Crystal record: CsCuClI (Cmcm)

This crystal was built from CsCuClBr (Cmcm; itself a constructed crystal) by replacing Br by I.

How was it computed?
Our DFT code relaxed the cell in r2SCAN, with our DFT code's soft PAW datasets, plane waves to 500 eV, Gaussian smearing of 0.02 eV. That geometry also served for the hybrid HSE06 (our DFT code). A copy was also relaxed with PBEsol (our DFT code).

Computing times, on virtual CPUs of a shared AMD EPYC server
Method | k-points | One run
r2SCAN (our DFT code) | 7×7×4 | 93 s on 1 CPU
PBEsol (our DFT code) | 7×7×4 | 81 s on 1 CPU
HSE06 (our DFT code) | 4×4×2 | 49 s on 2 CPUs
DD-RSH-CAM (VASP) | 4×4×2 | not given
One run is the wall time to compute the 8-atom cell from scratch, at fixed geometry with those k-points, plus any analysis of its bands, orbitals and charges, which differs between methods. One run of DD-RSH-CAM (VASP) leaves out the run for its permittivity.

Spin-orbit coupling is left out of the properties listed below, though the crystal holds I. The formation energy's elemental references include the I2 molecule.

Where are the atoms?
data_CsCuClI
_symmetry_space_group_name_H-M 'Cmcm'
_symmetry_Int_Tables_number 63
_cell_length_a 4.489
_cell_length_b 15.79
_cell_length_c 7.559
_cell_angle_alpha 90
_cell_angle_beta 90
_cell_angle_gamma 90
loop_
_atom_site_label
_atom_site_fract_x
_atom_site_fract_y
_atom_site_fract_z
Cl1 0 0 0
Cu1 0 0.0935 0.75
I1 0 0.3224 0.25
Cs1 0 0.617 0.25

What does the calculation predict?
Band gap (eV): r2SCAN gives 2.29, HSE06 gives 3.44, PBEsol gives 1.89
Formation energy (eV/atom): r2SCAN gives −1.296, PBEsol gives −1.144
Volume per atom (Å³): r2SCAN gives 33.49, PBEsol gives 31.81
Mean static permittivity: r2SCAN gives 6.4, PBEsol gives 6.9
Bulk modulus (GPa): PBEsol gives 19

In r2SCAN the gap is direct; the valence edge is mainly Cu d; the conduction edge is mainly Cu s and Cs s. The hybrid DD-RSH-CAM in the program VASP disagrees on the band gap, giving 5.17 eV. BEEF-vdW in the program VASP disagrees on the volume per atom, giving 36.10 Å³.

What is known of its stability?
At 0 K, r2SCAN finds no imaginary vibration at the zone centre.